Relaxed structures: amorphous SiO2/HfO2 with an oxide layer of 50% Po and 50% Ra

Each slab has the added oxide between SiO2 below and HfO2 above. Learned potentials melted, quenched and relaxed it. DFT then relaxed only its middle, for up to 12 steps.

A slab (Hf24O108Po4Ra4Si24), relaxed in r2SCAN:
164
Lattice="10.5 0 0 0 10.5 0 0 0 30" pbc="T T F"
O 3.003 5.303 5.318
O 2.218 7.992 5.352
O 0.328 6.162 5.551
O 0.389 10.054 5.588
O 3.007 0.001 5.881
O 3.948 2.685 5.872
Si 1.937 6.441 5.856
O 8.006 0.011 6.009
O 5.602 4.932 6.098
O 9.13 8.247 6.077
Si 1.809 9.397 6.114
Si 4.059 4.326 6.164
O 8.254 5.712 6.316
Si 9.542 6.713 6.429
Si 9.46 9.825 6.372
Si 3.913 1.186 6.591
O 5.473 0.71 6.747
Si 6.841 5.403 7.096
Si 6.946 0.243 7.253
O 2.064 6.485 7.481
O 3.537 4.511 7.645
O 1.465 8.93 7.676
O 6.519 6.773 7.919
O 9.767 10.467 7.862
O 3.166 1.264 8.036
O 10.076 6.903 7.956
O 6.835 9.361 8.123
O 7.665 1.368 8.204
O 7.048 4.171 8.151
Si 1.074 7.456 8.317
Si 9.141 1.09 8.878
Si 6.793 7.977 8.978
O 10.055 2.446 9.114
Si 3.972 4.484 9.279
Si 3.134 1.499 9.644
O 3.849 2.951 9.833
Si 6.97 4.189 9.753
O 5.442 8.282 9.828
O 5.465 4.759 9.895
O 1.081 7.242 9.894
O 8.103 7.797 9.875
O 3.256 5.676 10.109
O 3.952 0.213 10.34
O 8.975 0.308 10.278
O 0.725 4.55 10.299
O 1.684 1.892 10.359
Si 0.388 2.948 10.41
O 7.91 5.296 10.428
O 7.353 2.868 10.607
Si 0.651 6.062 10.945
Si 4.563 9.21 10.855
Si 8.248 6.724 11.082
O 3.305 8.223 11.093
Si 3.239 6.643 11.461
O 9.751 6.527 11.596
O 9.857 2.898 11.664
Si 9.033 0.06 11.874
Si 8.256 2.75 12.024
O 1.776 6.229 12.101
O 5.588 9.392 12.128
O 7.108 7.067 12.197
O 0.086 0.087 12.289
O 8.299 9.211 12.343
O 8.137 1.226 12.566
O 4.26 6.369 12.653
Si 6.862 8.601 12.898
Po 5.811 4.906 12.968
O 2.681 10.199 13.037
O 7.623 3.683 13.136
Po 3.786 1.576 13.246
Si 1.229 0.34 13.424
O 1.763 1.972 13.481
O 4.326 3.649 13.656
O 6.771 8.534 14.456
O 6.221 5.498 14.775
O 0.703 10.382 14.847
O 4.109 1.203 15.132
Ra 2.44 5.557 15.057
O 10.256 6.263 15.159
O 9.368 3.654 15.637
Ra 9.368 8.671 15.923
Po 3.325 9.566 15.944
O 4.065 7.566 16.006
Si 9.783 5.117 16.189
Ra 6.92 2.597 16.341
Po 5.939 6.744 16.5
Ra 0.497 2.018 16.555
O 0.768 4.872 17.029
O 4.87 5.149 17.008
O 8.482 0.47 17.099
O 8.443 5.589 17.088
O 4.766 10.053 17.162
O 1.886 9.567 17.378
O 2.999 3.774 18.784
O 6.353 6.557 18.758
O 9.989 9.166 18.817
O 6.499 1.325 18.869
O 9.904 3.836 18.899
O 6.566 3.984 18.869
O 2.968 6.334 18.861
O 6.668 9.252 18.883
O 3.048 0.901 18.994
O 10.249 1.19 18.979
O 10.076 6.387 19.031
Hf 8.34 10.468 19.016
Hf 1.225 5.018 19.102
Hf 4.688 5.002 19.131
Hf 4.985 10.476 19.133
Hf 8.316 5.121 19.169
Hf 1.241 10.326 19.219
O 4.566 8.808 20.223
Hf 3.016 2.416 20.415
Hf 6.558 7.819 20.377
Hf 10.009 7.784 20.413
O 1.447 8.78 20.435
Hf 9.998 2.527 20.491
Hf 6.557 2.58 20.473
Hf 3.032 7.478 20.491
O 1.28 3.575 20.599
O 4.742 3.581 20.618
O 8.268 3.683 20.747
O 8.304 8.868 20.672
O 8.294 1.134 20.807
O 8.168 6.375 20.799
O 1.323 1.038 20.942
O 4.838 1.071 20.905
O 1.315 6.261 20.903
O 4.78 6.283 20.855
O 3.034 7.464 22.549
O 6.537 7.467 22.548
O 10.041 7.465 22.546
O 3.034 2.216 22.565
O 6.531 2.217 22.562
O 10.032 2.219 22.562
O 3.037 4.935 22.748
O 6.535 4.938 22.741
O 10.036 4.937 22.746
O 3.035 10.189 22.753
O 6.534 10.191 22.757
O 10.037 10.191 22.75
Hf 1.286 0.805 23.044
Hf 4.785 0.806 23.049
Hf 8.286 0.806 23.046
Hf 1.287 6.052 23.029
Hf 4.786 6.053 23.027
Hf 8.286 6.055 23.027
Hf 3.036 3.47 24.147
Hf 6.535 3.473 24.142
Hf 10.034 3.471 24.144
Hf 3.035 8.713 24.137
Hf 6.536 8.715 24.138
Hf 10.037 8.714 24.134
O 1.281 2.171 24.519
O 4.787 2.174 24.522
O 8.283 2.176 24.518
O 1.285 7.416 24.505
O 4.789 7.421 24.5
O 8.288 7.422 24.5
O 1.286 4.614 24.562
O 4.787 4.619 24.563
O 8.283 4.62 24.561
O 1.286 9.858 24.566
O 4.782 9.862 24.571
O 8.289 9.863 24.567

A slab (Hf24O108Po4Ra4Si24), relaxed in r2SCAN:
164
Lattice="10.5 0 0 0 10.5 0 0 0 30" pbc="T T F"
O 7.656 1.917 5.531
O 2.867 2.865 5.495
O 5.545 3.432 5.462
O 0.218 3.483 5.457
O 0.972 0.906 5.594
O 0.403 8.743 5.651
O 8.999 10.304 5.65
O 10.279 6.094 5.768
O 8.203 4.44 5.866
Si 1.363 2.436 5.984
Si 7.058 3.302 6.079
Si 9.795 4.607 6.218
O 2.228 7.192 6.18
Si 0.024 10.211 6.172
Si 4.264 2.882 6.341
Si 7.805 0.562 6.395
Si 0.621 7.326 6.391
O 6.435 10.212 6.391
O 4.045 9.175 6.641
O 4.459 1.349 6.87
Si 3.308 7.849 7.189
Si 5.028 10.358 7.174
O 4.31 6.599 7.479
O 1.403 2.57 7.606
O 6.815 3.069 7.649
O 4.238 3.925 7.599
O 10.083 4.404 7.829
O 0.079 10.281 7.809
O 8.265 0.832 7.941
O 2.075 5.135 8.011
O 0.199 7.421 7.975
Si 3.682 5.298 8.232
Si 1.043 3.939 8.405
O 2.537 8.238 8.578
O 5.268 10.115 8.753
Si 9.358 0.05 8.862
Si 6.855 3.189 9.253
Si 1.164 7.718 9.298
O 8.383 2.781 9.742
O 2.578 10.269 9.688
O 0.066 0.943 9.837
O 5.598 2.329 9.766
O 4.026 5.569 9.783
O 6.648 4.666 9.912
O 0.592 3.681 9.958
Si 4.13 9.793 9.959
O 8.38 9.918 9.975
O 2.838 2.192 10.085
Si 1.669 0.969 10.341
O 0.25 8.6 10.319
O 1.862 6.717 10.384
O 4.177 8.267 10.546
Si 9.587 3.539 10.569
Si 4.351 2.023 10.77
Si 3.484 6.765 10.792
O 9.003 5.024 10.903
O 4.595 0.392 11.076
Si 7.412 4.996 11.307
Si 8.166 10.201 11.569
O 1.681 0.802 11.944
O 6.875 6.377 11.914
Si 10.395 8.501 11.931
O 9.642 2.787 12.035
O 7.606 1.132 12.057
O 7.119 9.063 12.072
O 4.448 2.758 12.172
O 9.195 7.432 12.223
O 3.755 6.321 12.288
O 9.629 9.935 12.266
O 7.269 3.782 12.412
Si 7.626 7.607 12.641
Si 8.184 2.487 12.799
O 1.109 8.091 12.885
Po 3.099 4.371 13.107
Ra 4.257 0.277 13.786
Po 0.761 1.393 13.768
O 2.29 2.599 14.156
O 7.431 7.635 14.225
O 8.389 2.214 14.357
O 1.945 5.501 14.446
O 4.525 4.492 14.45
O 1.75 10.353 14.5
Po 0.677 7.043 14.7
O 9.863 8.98 15.248
Hf 7.891 9.077 15.621
O 5.015 1.776 15.722
O 5.974 9.749 15.673
O 1.996 8.05 15.756
O 0.09 1.176 15.988
Hf 5.343 3.705 16.097
O 6.518 5.309 16.17
O 9.595 4.029 16.337
Hf 8.922 2.229 16.446
Po 8.521 5.747 16.373
Hf 0.971 9.846 16.355
Ra 4.63 7.393 16.537
O 8.067 0.24 16.906
O 6.968 2.671 17.064
O 7.769 7.872 17.085
O 2.686 10.249 17.146
Hf 5.933 0.717 17.183
O 10.349 6.837 17.204
O 4.205 4.428 17.56
O 4.375 1.578 18.317
O 5.159 9.45 18.289
O 10.283 9.422 18.324
O 8.269 5.674 18.425
O 9.522 2.004 18.495
Hf 9.198 7.462 18.721
Hf 8.614 0.186 18.961
Hf 3.657 3.236 19.018
Hf 3.398 10.348 19.007
O 6.836 0.833 19.219
O 1.744 3.497 19.207
O 2.377 8.648 19.495
O 7.89 8.834 19.606
O 1.785 0.741 19.89
Hf 0.359 2.373 20.053
Ra 7.22 3.682 20.058
Ra 2.223 6.078 20.112
Hf 5.931 9.161 20.223
Hf 0.768 9.426 20.23
O 10.276 7.594 20.441
O 9.81 0.477 20.63
O 4.471 3.993 20.564
O 4.854 7.61 20.601
O 4.595 0.134 20.661
O 9.847 3.877 20.703
O 0.771 2.243 22.305
O 6.02 2.242 22.303
O 0.772 5.744 22.306
O 6.022 5.744 22.306
O 0.772 9.243 22.305
O 6.022 9.242 22.306
O 3.493 2.241 22.5
O 8.744 2.24 22.499
O 3.493 5.739 22.5
O 8.744 5.74 22.501
O 3.494 9.238 22.501
O 8.743 9.24 22.501
Hf 4.607 0.49 22.788
Hf 9.857 0.49 22.788
Hf 4.607 3.989 22.788
Hf 9.859 3.989 22.789
Hf 4.608 7.49 22.79
Hf 9.858 7.491 22.789
Hf 2.021 2.239 23.889
Hf 7.271 2.238 23.889
Hf 2.021 5.738 23.891
Hf 7.272 5.738 23.89
Hf 2.022 9.237 23.89
Hf 7.271 9.238 23.889
O 0.726 0.492 24.262
O 3.167 0.488 24.311
O 5.975 0.494 24.262
O 8.417 0.488 24.311
O 0.725 3.992 24.263
O 3.167 3.988 24.314
O 5.976 3.992 24.261
O 8.417 3.988 24.313
O 0.725 7.494 24.265
O 3.166 7.486 24.313
O 5.975 7.493 24.264
O 8.416 7.488 24.313

A slab (Hf24O108Po4Ra4Si24), relaxed in r2SCAN:
164
Lattice="10.5 0 0 0 10.5 0 0 0 30" pbc="T T F"
O 1.528 5.65 5.407
O 10.086 7.745 5.507
O 4.692 8.739 5.548
O 2.357 2.89 5.609
O 7.409 8.107 5.595
O 2.846 0.21 5.656
O 0.362 1.265 5.682
O 3.949 4.829 6.032
O 2.122 8.178 6.027
Si 0.961 7.053 6.089
O 8.904 10.155 6.076
Si 1.901 1.433 6.17
Si 2.369 4.428 6.162
Si 8.849 8.543 6.228
O 8.444 2.309 6.308
O 6.804 4.389 6.321
Si 3.306 9.261 6.254
Si 5.981 8.136 6.358
Si 9.491 1.085 6.528
Si 5.364 5.053 6.802
O 5.612 6.641 6.842
Si 8.04 3.655 7.131
O 9.398 4.539 7.383
O 1.598 4.3 7.618
O 0.579 6.617 7.606
O 6.166 9.104 7.666
O 1.927 1.31 7.803
O 8.875 8.168 7.802
O 3.611 9.394 7.854
O 9.86 1.13 8.115
Si 0.256 5.11 8.121
O 5.057 4.369 8.233
O 7.438 3.297 8.608
Si 4.966 9.235 8.745
Si 0.757 1.27 8.92
O 5.196 0.276 9.223
Si 9.491 8.975 9.185
O 3.449 6.04 9.304
O 0.323 9.989 9.351
Si 4.352 4.718 9.623
O 0.273 5.3 9.72
O 8.114 9.663 9.755
O 4.513 8.314 9.971
O 3.324 3.6 10.131
Si 7.503 2.885 10.203
O 9.752 7.709 10.179
O 1.217 2.019 10.251
Si 3.367 7.232 10.38
O 5.913 2.53 10.504
O 1.8 7.575 10.481
Si 5.149 1.093 10.594
Si 0.424 6.694 10.595
O 5.479 5.193 10.698
O 8.249 1.492 10.765
Si 2.58 2.546 11.125
O 8.204 4.04 11.056
Si 7.706 10.481 11.082
O 3.652 1.263 11.169
O 6.131 0.175 11.534
O 6.529 7.37 11.781
O 3.851 6.772 11.865
Si 5.398 6.176 12.003
O 0.242 6.194 12.12
O 8.188 9.531 12.339
O 2.273 3.051 12.578
Po 8.861 5.287 12.702
Si 7.282 8.277 12.927
O 5.516 5.471 13.403
Po 1.363 9.58 13.399
O 3.369 9.101 13.512
O 8.194 7.256 13.778
O 6.08 8.876 13.872
Po 5.824 2.543 14.038
O 10.096 4.339 14.014
O 7.609 3.901 14.058
Ra 2.314 5.338 14.183
Si 4.689 9.55 14.378
O 4.744 0.636 14.602
O 0.575 8.282 14.623
O 7.198 1.743 15.326
Po 8.946 2.975 15.35
O 4.801 3.509 15.352
Ra 6.631 6.28 15.776
O 4.527 8.781 15.841
Ra 2.789 1.952 16.297
O 2.321 7.27 16.329
O 8.502 4.371 16.61
O 9.632 9.758 16.735
O 2.017 4.32 16.776
Hf 0.277 8.121 16.778
Si 3.171 8.536 16.765
O 2.129 9.792 16.763
O 9.357 6.801 16.872
Ra 6.102 10.222 17.91
O 3.695 8.641 18.299
O 8.067 1.406 18.399
Hf 9.274 5.387 18.372
O 0.849 6.407 18.44
O 3.826 0.906 18.538
O 4.36 3.556 18.466
O 7.206 6.422 18.485
Hf 9.493 0.019 18.583
O 0.793 1.114 18.57
Hf 2.402 4.877 18.602
O 4.146 6.082 18.628
O 0.2 3.948 18.757
O 0.518 8.945 18.809
O 7.731 4.059 19.008
Hf 5.825 4.827 19.145
Hf 2.29 10.187 19.059
O 8.31 9.08 19.296
O 5.728 8.623 20.043
Hf 4.179 2.21 20.094
O 2.397 3.422 20.062
Hf 4.101 7.507 20.113
Hf 7.426 7.577 20.144
Hf 0.603 2.433 20.171
Hf 7.666 2.364 20.174
Hf 0.8 7.419 20.177
O 9.367 6.476 20.315
O 5.923 1.005 20.504
O 2.432 8.71 20.478
O 9.467 0.888 20.593
O 5.838 3.452 20.562
O 2.338 6.133 20.576
O 2.363 0.941 20.664
O 9.402 3.388 20.721
O 5.788 6.149 20.68
O 0.62 2.071 22.268
O 4.121 2.069 22.27
O 7.623 2.072 22.27
O 0.623 7.319 22.268
O 4.122 7.32 22.265
O 7.622 7.322 22.267
O 0.626 4.793 22.464
O 4.124 4.793 22.465
O 7.624 4.794 22.463
O 0.628 10.044 22.466
O 4.124 10.043 22.466
O 7.624 10.045 22.464
Hf 2.377 0.658 22.755
Hf 5.874 0.658 22.755
Hf 9.376 0.658 22.753
Hf 2.375 5.908 22.752
Hf 5.874 5.908 22.751
Hf 9.375 5.908 22.75
Hf 0.625 3.321 23.853
Hf 4.125 3.323 23.855
Hf 7.625 3.323 23.853
Hf 0.625 8.571 23.852
Hf 4.124 8.57 23.852
Hf 7.623 8.572 23.852
O 2.372 2.03 24.225
O 5.874 2.03 24.225
O 9.375 2.026 24.225
O 2.376 7.279 24.222
O 5.873 7.278 24.222
O 9.373 7.276 24.222
O 2.375 4.471 24.282
O 5.875 4.47 24.279
O 9.375 4.467 24.276
O 2.375 9.72 24.284
O 5.874 9.719 24.28
O 9.375 9.716 24.276

A slab (Hf24O108Po4Ra4Si24), relaxed in r2SCAN:
164
Lattice="10.5 0 0 0 10.5 0 0 0 30" pbc="T T F"
O 2.196 9.582 5.231
O 3.457 1.497 5.37
O 4.907 9.695 5.389
O 2.229 6.995 5.516
O 3.56 4.339 5.613
O 10.252 8.343 5.746
Si 3.481 10.419 5.801
Si 1.383 8.343 5.95
O 7.583 8.795 6.001
Si 3.714 2.834 6.3
Si 2.72 5.62 6.28
O 10.402 2.577 6.511
Si 6.082 9.27 6.466
O 9.355 0.16 6.586
O 1.267 4.969 6.601
Si 9.071 9.065 6.657
O 5.261 2.635 6.82
O 6.335 0.138 7.281
Si 0.986 3.529 7.275
O 5.471 8.047 7.33
Si 9.438 1.567 7.367
O 2.467 2.821 7.397
O 3.37 10.364 7.442
O 7.912 2.169 7.52
O 3.667 6.087 7.526
Si 6.341 1.71 7.637
O 1.453 8.596 7.556
O 9.073 8.654 8.246
Si 4.519 7.212 8.339
Si 2.511 9.425 8.46
O 0.241 3.894 8.648
O 10.253 1.353 8.761
O 9.43 6.233 8.986
O 3.45 8.221 9.05
O 5.94 1.747 9.221
O 5.33 6.425 9.441
Si 8.986 7.704 9.535
O 1.84 10.327 9.561
Si 10.122 4.937 9.704
O 2.933 4.513 9.915
Si 0.751 0.95 9.973
O 7.507 7.623 10.222
O 1.644 2.195 10.516
O 9.121 3.969 10.547
Si 6.325 6.619 10.672
O 9.966 8.272 10.66
Si 5.724 1.79 10.814
O 0.689 5.579 10.758
Si 2.86 3.178 10.887
O 6.874 5.158 10.981
O 4.277 2.484 11.1
Si 2.254 5.418 11.133
O 10.402 0.325 11.156
O 6.911 2.68 11.488
Si 7.837 4.01 11.527
O 5.652 0.385 11.6
O 2.962 6.78 11.553
Si 10.177 9.371 11.857
O 5.55 7.053 12.021
O 2.425 4.128 12.196
Si 4.039 7.389 12.646
O 0.895 8.855 12.745
O 4.107 9.016 12.685
O 8.826 9.521 12.744
O 8.33 4.502 13.006
Si 5.286 10.103 13.015
O 9.149 1.844 13.06
O 6.585 9.529 13.734
Po 10.058 3.497 13.786
O 3.777 6.7 14.041
O 4.662 0.675 14.064
Po 8.342 0.378 14.305
Po 5.391 3.213 14.278
Ra 7.421 7.045 14.385
O 7.068 2.28 14.688
O 0.046 0.409 14.762
Po 1.026 9.152 14.882
O 5.651 4.982 15.122
O 9.775 8.213 15.295
Si 4.524 0.765 15.73
O 9.66 3.536 15.668
O 4.38 2.4 15.839
O 3.175 -0.001 16.105
Hf 3.796 6.034 16.067
O 2.396 4.643 16.379
O 4.534 8.079 16.4
O 5.812 0.296 16.576
O 2.174 7.106 16.864
O 7.627 7.538 16.918
O 0.857 9.389 17.027
O 8.357 10.359 17.032
Ra 1.232 1.76 17.372
Hf 9.432 8.542 17.402
Hf 2.952 8.93 17.51
O 5.06 5.745 17.602
Si 6.944 0.249 17.782
Hf 1.109 5.422 17.779
Hf 5.836 7.568 17.946
O 9.995 6.676 18.084
Ra 7.843 4.653 18.368
O 0.038 3.847 18.504
O 6.92 1.593 18.683
O 6.573 9.448 18.721
O 3.133 2.769 18.967
O 3.95 8.021 19
O 2.947 10.368 18.954
O 10.079 8.944 19.325
O 1.64 5.893 19.544
O 6.734 6.932 19.602
O 10.314 1.428 19.789
Hf 10.434 6.99 20.29
Hf 3.258 1.67 20.47
Ra 4.087 5.277 20.484
O 9.55 5.256 20.474
Hf 10.322 3.365 20.556
O 4.971 0.14 20.733
Hf 6.758 1.486 20.736
Hf 6.915 8.671 20.732
Hf 3.387 9.185 20.686
Hf 10.345 10.296 20.833
O 8.063 10.445 20.829
O 1.833 0.145 21.122
O 8.397 2.696 21.146
O 5.066 2.654 21.166
O 1.653 2.863 21.246
O 8.704 7.873 21.24
O 1.55 7.985 21.168
O 5.037 8.014 21.297
O 3.322 9.297 22.849
O 10.325 9.298 22.849
O 3.324 4.049 22.869
O 6.827 4.051 22.868
O 10.325 4.05 22.867
O 6.824 9.298 22.851
O 3.329 1.524 23.058
O 6.828 1.527 23.059
O 10.327 1.527 23.058
O 3.326 6.772 23.052
O 6.826 6.772 23.051
O 10.325 6.772 23.05
Hf 1.576 7.889 23.334
Hf 5.077 7.889 23.334
Hf 8.577 7.888 23.334
Hf 1.578 2.641 23.354
Hf 5.077 2.641 23.355
Hf 8.577 2.643 23.354
Hf 3.327 0.051 24.437
Hf 6.828 0.052 24.438
Hf 10.327 0.052 24.437
Hf 3.326 5.309 24.448
Hf 6.826 5.309 24.448
Hf 10.326 5.308 24.447
O 1.574 4.017 24.823
O 5.076 4.017 24.822
O 8.575 4.017 24.823
O 1.577 9.264 24.802
O 5.075 9.263 24.801
O 8.579 9.261 24.802
O 1.578 1.202 24.873
O 5.079 1.201 24.876
O 8.577 1.201 24.876
O 1.575 6.458 24.867
O 5.076 6.459 24.869
O 8.576 6.458 24.869

A slab (Hf24O108Po4Ra4Si24), relaxed in r2SCAN:
164
Lattice="10.5 0 0 0 10.5 0 0 0 30" pbc="T T F"
O 2.8 1.732 5.247
O 3.78 4.45 5.34
O 2.109 9.531 5.479
O 5.702 6.305 5.595
O 2.849 6.98 5.672
Si 3.501 2.99 6.029
Si 4.111 5.93 5.991
O 8.087 7.658 6.065
Si 2.239 0.499 6.178
Si 1.842 8.138 6.321
O 0.204 7.961 6.378
O 4.866 2.257 6.519
O 8.111 5.045 6.468
Si 7.133 6.383 6.467
O 0.777 1.049 6.604
O 9.102 10.183 6.583
Si 9.228 8.556 6.835
O 8.94 2.442 6.892
Si 9.775 1.052 7.192
O 2.535 3.349 7.294
O 3.264 0.193 7.459
Si 8.142 3.76 7.493
O 4.159 5.885 7.615
O 6.579 3.515 7.771
O 2.259 8.384 7.89
Si 5.511 2.351 7.994
O 6.653 6.576 8.009
O 4.837 8.443 8.023
O 8.918 8.432 8.425
Si 3.508 9.333 8.353
Si 5.133 6.892 8.458
O 6.283 1.079 8.639
O 9.939 0.973 8.812
Si 2.794 3.078 8.863
O 8.663 4.085 9.004
O 4.367 2.756 9.062
O 1.835 1.914 9.452
O 2.492 4.458 9.675
Si 8.08 8.742 9.842
O 3.822 9.599 9.933
Si 0.486 1.224 9.999
O 4.832 6.561 9.99
Si 6.953 0.91 10.117
O 6.442 8.585 10.074
O 8.181 10.341 10.166
Si 7.894 3.871 10.389
O 6.5 4.636 10.409
O 7.487 2.327 10.573
O 0.874 10.348 10.776
O 0.048 6.035 10.896
Si 5.169 9.364 10.869
O 5.81 0.36 11.133
O 10.241 2.153 11.098
Si 5.424 5.571 11.131
O 8.759 7.904 11.067
Si 2.655 5.156 11.157
O 2.566 6.701 11.499
O 8.865 4.318 11.571
O 4.176 4.67 11.682
Si 10.012 7.217 11.848
O 1.514 4.326 12.04
Si 10.404 4.76 12.046
O 6.239 6.412 12.22
O 4.829 8.8 12.337
Si 0.934 9.976 12.36
O 0.248 8.494 12.54
Si 9.751 2.012 12.651
O 8.24 1.705 13.043
O 2.373 9.916 13.045
O 0.135 0.699 13.159
O 9.966 6.057 13.163
O 10.231 3.446 13.317
Po 3.241 7.917 13.469
Si 6.332 6.622 13.841
Po 7.512 10.146 13.79
O 6.912 8.086 14.198
Ra 2.379 2.424 14.308
Po 6.564 3.106 14.329
O 7.272 5.354 14.321
O 4.766 6.342 14.281
O 6.063 0.988 14.58
Hf 9.381 4.895 14.964
O 8.253 3.213 15.359
O 3.272 8.332 15.447
O 8.478 10.219 15.451
O 2.883 4.554 15.656
O 5.521 3.697 15.98
O 0.295 4.075 15.976
O 9.059 6.248 16.305
Hf 4.417 5.63 16.357
O 6.009 6.905 16.496
O 1.757 2.01 16.819
Ra 5.703 9.518 16.907
Ra 9.453 1.716 17.323
Hf 1.83 4.093 17.379
Hf 7.419 5.894 17.43
Ra 1.057 7.788 17.437
O 3.09 5.987 17.84
O 6.76 1.366 18.017
O 3.646 3.026 18.215
Hf 5.66 3.026 18.17
O 7.607 4.046 18.156
O 5.367 5.136 18.2
O 0.596 5.31 18.445
O 0.798 0.047 18.527
O 3.89 0.051 18.569
Hf 2.362 1.357 18.664
O 7.571 9.645 18.922
O 7.706 6.638 19.133
O 1.23 2.964 19.304
O 4.85 7.867 19.621
O 10.015 8.125 19.66
Hf 4.208 6.029 19.754
Hf 7.345 1.047 19.999
O 2.218 8.45 19.966
O 8.668 2.608 20.125
O 6.1 2.812 20.08
Hf 7.601 4.308 20.31
Hf 0.65 4.588 20.28
Po 8.112 8.31 20.307
Hf 3.951 9.521 20.305
Hf 0.648 9.674 20.338
O 2.401 5.477 20.716
O 9.194 0.003 20.801
O 5.738 0.117 20.837
O 2.327 0.433 20.755
O 9.321 5.317 20.838
O 5.817 5.448 20.814
O 0.547 4.17 22.471
O 4.048 4.169 22.468
O 7.547 4.168 22.47
O 0.546 9.42 22.467
O 4.048 9.418 22.468
O 7.547 9.419 22.469
O 0.547 1.447 22.665
O 4.048 1.445 22.664
O 7.548 1.446 22.666
O 0.549 6.698 22.662
O 4.048 6.696 22.666
O 7.549 6.695 22.665
Hf 2.296 0.334 22.95
Hf 5.798 0.333 22.953
Hf 9.296 0.334 22.952
Hf 2.297 5.584 22.953
Hf 5.798 5.584 22.953
Hf 9.298 5.583 22.953
Hf 0.548 2.919 24.053
Hf 4.048 2.919 24.051
Hf 7.547 2.921 24.053
Hf 0.548 8.168 24.051
Hf 4.048 8.169 24.053
Hf 7.549 8.168 24.052
O 2.301 4.214 24.425
O 5.794 4.214 24.426
O 9.294 4.215 24.427
O 2.296 9.464 24.424
O 5.797 9.463 24.426
O 9.296 9.464 24.425
O 2.297 1.773 24.476
O 5.797 1.773 24.477
O 9.298 1.775 24.478
O 2.296 7.023 24.478
O 5.798 7.023 24.477
O 9.3 7.023 24.478

A slab (Hf24O108Po4Ra4Si24), relaxed in r2SCAN:
164
Lattice="10.5 0 0 0 10.5 0 0 0 30" pbc="T T F"
O 2.996 5.014 5.094
O 5.246 6.572 5.434
O 5.366 3.873 5.495
Si 4.455 5.193 5.797
O 7.318 8.254 6.029
O 0.257 4.085 6.058
O 7.016 1.911 6.233
Si 1.819 4.564 6.161
O 10.146 8.079 6.383
Si 5.887 7.631 6.519
O 3.101 0.407 6.615
O 2.465 3.141 6.683
Si 5.922 2.995 6.755
O 1.563 6.036 6.825
O 4.772 8.794 6.772
Si 8.675 8.676 6.867
O 8.685 10.321 6.916
O 2.119 8.527 7.201
Si 8.118 1.306 7.267
Si 0.922 7.451 7.264
Si 3.418 9.474 7.348
Si 3.167 1.871 7.363
O 9.255 2.443 7.378
O 4.739 2.2 7.511
Si 10.026 3.853 7.512
O 4.248 5.209 7.455
O 6.521 4.073 7.846
O 9.201 5.213 7.912
O 6.17 6.789 7.893
O 8.483 7.932 8.293
Si 5.619 5.339 8.365
O 7.323 1.287 8.682
O 0.644 3.569 8.665
O 2.486 1.594 8.818
Si 9.276 6.598 8.811
O 0.328 7.123 8.757
O 3.622 9.763 8.951
Si 1.62 2.733 9.641
O 9.545 10.37 9.754
O 5.261 5.243 9.925
Si 8.084 0.534 9.969
O 8.769 6.438 10.312
O 2.548 3.791 10.42
Si 3.317 9.918 10.498
O 7.185 9.77 10.566
O 0.659 1.956 10.693
O 1.863 9.267 10.799
O 8.209 1.714 11.08
O 2.679 6.416 11.178
O 4.616 9.206 11.245
O 3.295 0.841 11.278
Po 10.417 9.04 11.25
O 0.411 5.007 11.418
O 6.441 3.593 11.475
Si 2.081 4.999 11.456
Si 5.66 5.005 11.493
Si 6.015 9.94 11.677
O 5.846 1.037 11.8
Si 8.174 6.323 11.806
O 6.58 6.354 11.77
Si 6.972 2.196 12.039
Si 0.33 1.763 12.232
O 10.165 0.268 12.51
O 8.583 4.935 12.498
O 8.812 7.518 12.709
Si 10.15 4.593 12.782
O 4.743 5.016 12.803
Si 3.23 1.077 12.89
O 10.114 2.98 13
O 2.257 4.437 12.984
O 1.679 1.584 13.123
O 6.388 9.338 13.12
O 0.696 8.553 13.205
Ra 3.49 7.501 13.315
O 4.204 2.149 13.498
O 7.505 2.156 13.545
O 3.081 10.21 13.787
O 0.018 5.421 14.133
Hf 3.672 3.888 14.305
Hf 1.113 10.151 14.369
Po 9.668 7.291 14.699
Si 6.771 9.279 14.709
O 8.436 9.283 14.822
Hf 8.281 1.162 15.03
O 10.409 1.178 15.141
O 5.915 8.081 15.324
Po 6.13 5.716 15.354
O 5.464 3.744 15.454
O 3.72 5.739 15.49
O 6.553 0.168 15.562
O 2.296 3.113 15.567
O 8.232 6.257 15.658
O 1.02 8.99 15.851
Po 0.38 3.017 16.15
O 8.4 2.397 16.419
O 5.747 5.877 17.284
Hf 3.563 5.55 17.55
O 0.969 1.958 17.667
Ra 6.04 2.371 17.815
O 1.563 5.399 17.781
Ra 5.969 8.602 18.038
Ra 0.827 8.967 18.523
O 3.775 7.165 18.716
O 4.024 4.036 18.773
O 4.649 0.243 18.863
O 9.633 6.921 19.086
O 9.634 0.433 19.183
O 9.667 3.717 19.21
Hf 0.425 5.396 19.483
Hf 0.435 1.974 19.624
O 1.923 0.65 20.037
O 1.606 3.674 20.249
O 7.445 8.932 20.216
O 7.416 2 20.361
O 1.656 6.766 20.375
Hf 3.771 0.307 20.545
O 7.405 5.495 20.511
Hf 8.468 0.148 20.737
Hf 3.504 3.745 20.683
Hf 3.48 7.155 20.74
Hf 8.527 7.223 20.731
Hf 8.353 3.757 20.788
O 4.465 2.079 21.183
O 4.385 5.465 21.227
O 4.306 8.946 21.159
O 9.822 1.985 21.316
O 9.849 5.434 21.295
O 9.747 8.983 21.282
O 3.307 0.245 22.901
O 8.558 0.245 22.891
O 3.309 3.723 22.9
O 8.559 3.722 22.892
O 3.321 7.233 22.896
O 8.572 7.233 22.887
O 0.589 0.235 23.097
O 5.836 0.235 23.096
O 0.589 3.728 23.098
O 5.838 3.729 23.096
O 0.599 7.232 23.088
O 5.847 7.233 23.084
Hf 4.72 1.982 23.387
Hf 9.972 1.981 23.381
Hf 4.732 5.481 23.378
Hf 9.985 5.48 23.374
Hf 4.732 8.983 23.38
Hf 9.985 8.982 23.372
Hf 2.062 0.233 24.488
Hf 7.315 0.234 24.48
Hf 2.064 3.728 24.487
Hf 7.315 3.728 24.48
Hf 2.07 7.23 24.481
Hf 7.322 7.231 24.472
O 8.617 5.48 24.843
O 8.617 8.985 24.841
O 0.914 1.981 24.91
O 3.358 1.984 24.869
O 6.167 1.983 24.909
O 8.609 1.983 24.86
O 0.925 5.485 24.905
O 3.366 5.481 24.851
O 6.177 5.486 24.901
O 0.924 8.978 24.904
O 3.366 8.984 24.852
O 6.178 8.98 24.902
